Relaxed structures: Cr(110) on Al-ended Ta2AlC(0001) (211 MAX structure)

The metal film is strained to fit the substrate, and the learned potential PET-MAD placed it. DFT then relaxed the substrate's upper half and the film's two nearest planes, with the rest of the film rigid.

The substrate's slab alone (20 Al, 20 C and 40 Ta atoms), relaxed in r2SCAN+rVV10:
80
Lattice="4.603 2.6576 0 -7.6716 13.2878 0 0 0 30.5963" pbc="T T F"
Ta 0.003 1.773 5.5
Ta 3.071 1.773 5.5
Ta -1.532 4.43 5.5
Ta 1.537 4.43 5.5
Ta -3.066 7.088 5.5
Ta 0.003 7.088 5.5
Ta -4.6 9.745 5.5
Ta -1.532 9.745 5.5
Ta -6.135 12.403 5.5
Ta -3.066 12.403 5.5
C 0.002 0.001 6.7
C -1.532 2.658 6.7
C 1.536 2.658 6.7
C -3.067 5.316 6.7
C 0.002 5.316 6.7
C -4.601 7.973 6.7
C -1.532 7.973 6.7
C -6.135 10.631 6.7
C -3.067 10.631 6.7
C -4.601 13.288 6.7
Ta 1.536 0.886 7.965
Ta 0.002 3.544 7.965
Ta 3.071 3.544 7.965
Ta -1.532 6.201 7.965
Ta 1.536 6.201 7.965
Ta -3.067 8.859 7.965
Ta 0.002 8.859 7.965
Ta -4.601 11.517 7.965
Ta -1.532 11.517 7.965
Ta -3.067 14.174 7.965
Al 0 1.772 10.207
Al 3.069 1.772 10.207
Al -1.534 4.429 10.207
Al 1.534 4.429 10.207
Al -3.069 7.087 10.207
Al 0 7.087 10.207
Al -4.603 9.744 10.207
Al -1.534 9.744 10.207
Al -6.137 12.402 10.207
Al -3.069 12.402 10.207
Ta 1.535 0.886 12.421
Ta 0.004 3.542 12.418
Ta 3.071 3.542 12.419
Ta -1.533 6.201 12.419
Ta 1.535 6.203 12.419
Ta -3.066 8.857 12.42
Ta 0.001 8.858 12.421
Ta -4.602 11.518 12.419
Ta -1.531 11.515 12.419
Ta -3.067 14.174 12.419
C 0.001 0 13.684
C -1.533 2.655 13.678
C 1.534 2.656 13.684
C 0.001 5.317 13.681
C -1.533 7.972 13.684
C 1.533 7.97 13.682
C -6.137 10.632 13.681
C -3.067 10.628 13.679
C -0.001 10.629 13.684
C -4.604 13.285 13.682
Ta -0.003 1.768 14.947
Ta -1.532 4.423 14.932
Ta 1.533 4.43 14.934
Ta -3.069 7.083 14.934
Ta -0.004 7.088 14.948
Ta -4.604 9.745 14.935
Ta -1.537 9.741 14.947
Ta -6.141 12.403 14.948
Ta -3.066 12.396 14.932
Ta -4.604 15.056 14.933
Al 1.575 0.92 17.16
Al 0.012 3.547 17.156
Al 3.038 3.534 17.151
Al -1.566 6.162 17.15
Al 1.542 6.218 17.153
Al -3.098 8.849 17.152
Al 0.037 8.887 17.159
Al -4.594 11.538 17.153
Al -1.522 11.515 17.158
Al -3.091 14.13 17.151

The substrate's slab alone (20 Al, 20 C and 40 Ta atoms), relaxed in r2SCAN+rVV10:
80
Lattice="4.603 2.6576 0 -7.6716 13.2878 0 0 0 30.5963" pbc="T T F"
Ta 0.003 1.773 5.5
Ta 3.071 1.773 5.5
Ta -1.532 4.43 5.5
Ta 1.537 4.43 5.5
Ta -3.066 7.088 5.5
Ta 0.003 7.088 5.5
Ta -4.6 9.745 5.5
Ta -1.532 9.745 5.5
Ta -6.135 12.403 5.5
Ta -3.066 12.403 5.5
C 0.002 0.001 6.7
C -1.532 2.658 6.7
C 1.536 2.658 6.7
C -3.067 5.316 6.7
C 0.002 5.316 6.7
C -4.601 7.973 6.7
C -1.532 7.973 6.7
C -6.135 10.631 6.7
C -3.067 10.631 6.7
C -4.601 13.288 6.7
Ta 1.536 0.886 7.965
Ta 0.002 3.544 7.965
Ta 3.071 3.544 7.965
Ta -1.532 6.201 7.965
Ta 1.536 6.201 7.965
Ta -3.067 8.859 7.965
Ta 0.002 8.859 7.965
Ta -4.601 11.517 7.965
Ta -1.532 11.517 7.965
Ta -3.067 14.174 7.965
Al 0 1.772 10.207
Al 3.069 1.772 10.207
Al -1.534 4.429 10.207
Al 1.534 4.429 10.207
Al -3.069 7.087 10.207
Al 0 7.087 10.207
Al -4.603 9.744 10.207
Al -1.534 9.744 10.207
Al -6.137 12.402 10.207
Al -3.069 12.402 10.207
Ta 1.534 0.886 12.427
Ta 0 3.543 12.427
Ta 3.069 3.543 12.427
Ta -1.534 6.201 12.427
Ta 1.534 6.201 12.427
Ta -3.069 8.858 12.427
Ta 0 8.858 12.427
Ta -4.603 11.516 12.427
Ta -1.534 11.516 12.427
Ta -3.069 14.174 12.427
C 1.531 2.656 13.688
C 4.6 2.656 13.688
C -0.003 5.314 13.688
C 3.066 5.314 13.688
C -1.537 7.971 13.688
C 1.531 7.971 13.688
C -3.072 10.629 13.688
C -0.003 10.629 13.688
C -4.606 13.286 13.688
C -1.537 13.286 13.688
Ta -0.006 1.768 14.944
Ta 3.063 1.768 14.944
Ta -1.54 4.426 14.944
Ta 1.529 4.426 14.944
Ta -3.074 7.084 14.944
Ta -0.006 7.084 14.944
Ta -4.609 9.741 14.944
Ta -1.54 9.741 14.944
Ta -6.143 12.399 14.944
Ta -3.074 12.399 14.944
Al 1.532 0.885 17.164
Al -0.003 3.542 17.164
Al 3.066 3.542 17.164
Al -1.537 6.199 17.164
Al 1.532 6.2 17.164
Al -3.071 8.857 17.164
Al -0.003 8.857 17.164
Al -4.606 11.515 17.164
Al -1.537 11.515 17.164
Al -3.071 14.172 17.164

The strained film alone (48 Cr atoms), relaxed in r2SCAN+rVV10:
48
Lattice="4.603 2.6576 0 -7.6716 13.2878 0 0 0 30.5963" pbc="T T F"
Cr 1.6 2.331 19.525
Cr -1.213 3.66 19.525
Cr 3.902 3.66 19.525
Cr 1.089 4.989 19.525
Cr -1.724 6.317 19.525
Cr 0.577 7.646 19.525
Cr -2.236 8.975 19.525
Cr -5.049 10.304 19.525
Cr 0.066 10.304 19.525
Cr -2.747 11.633 19.525
Cr -5.56 12.961 19.525
Cr -3.258 14.29 19.525
Cr 0.193 2.995 21.564
Cr 2.495 4.324 21.564
Cr -0.318 5.653 21.564
Cr -3.131 6.982 21.564
Cr 1.983 6.982 21.564
Cr -0.829 8.31 21.564
Cr -3.642 9.639 21.564
Cr -1.341 10.968 21.564
Cr -4.154 12.297 21.564
Cr -6.967 13.625 21.564
Cr -1.852 13.625 21.564
Cr -4.665 14.954 21.564
Cr 1.6 2.331 23.618
Cr -1.213 3.66 23.618
Cr 3.901 3.66 23.618
Cr 1.088 4.988 23.618
Cr -1.725 6.317 23.618
Cr 0.577 7.646 23.618
Cr -2.236 8.975 23.618
Cr -5.049 10.303 23.618
Cr 0.065 10.303 23.618
Cr -2.747 11.632 23.618
Cr -5.56 12.961 23.618
Cr -3.259 14.29 23.618
Cr 0.193 2.995 25.7
Cr 2.495 4.324 25.701
Cr -0.318 5.653 25.701
Cr -3.131 6.981 25.701
Cr 1.983 6.982 25.7
Cr -0.83 8.31 25.7
Cr -3.642 9.639 25.7
Cr -1.341 10.968 25.701
Cr -4.154 12.297 25.701
Cr -6.967 13.625 25.701
Cr -1.852 13.625 25.7
Cr -4.665 14.954 25.7
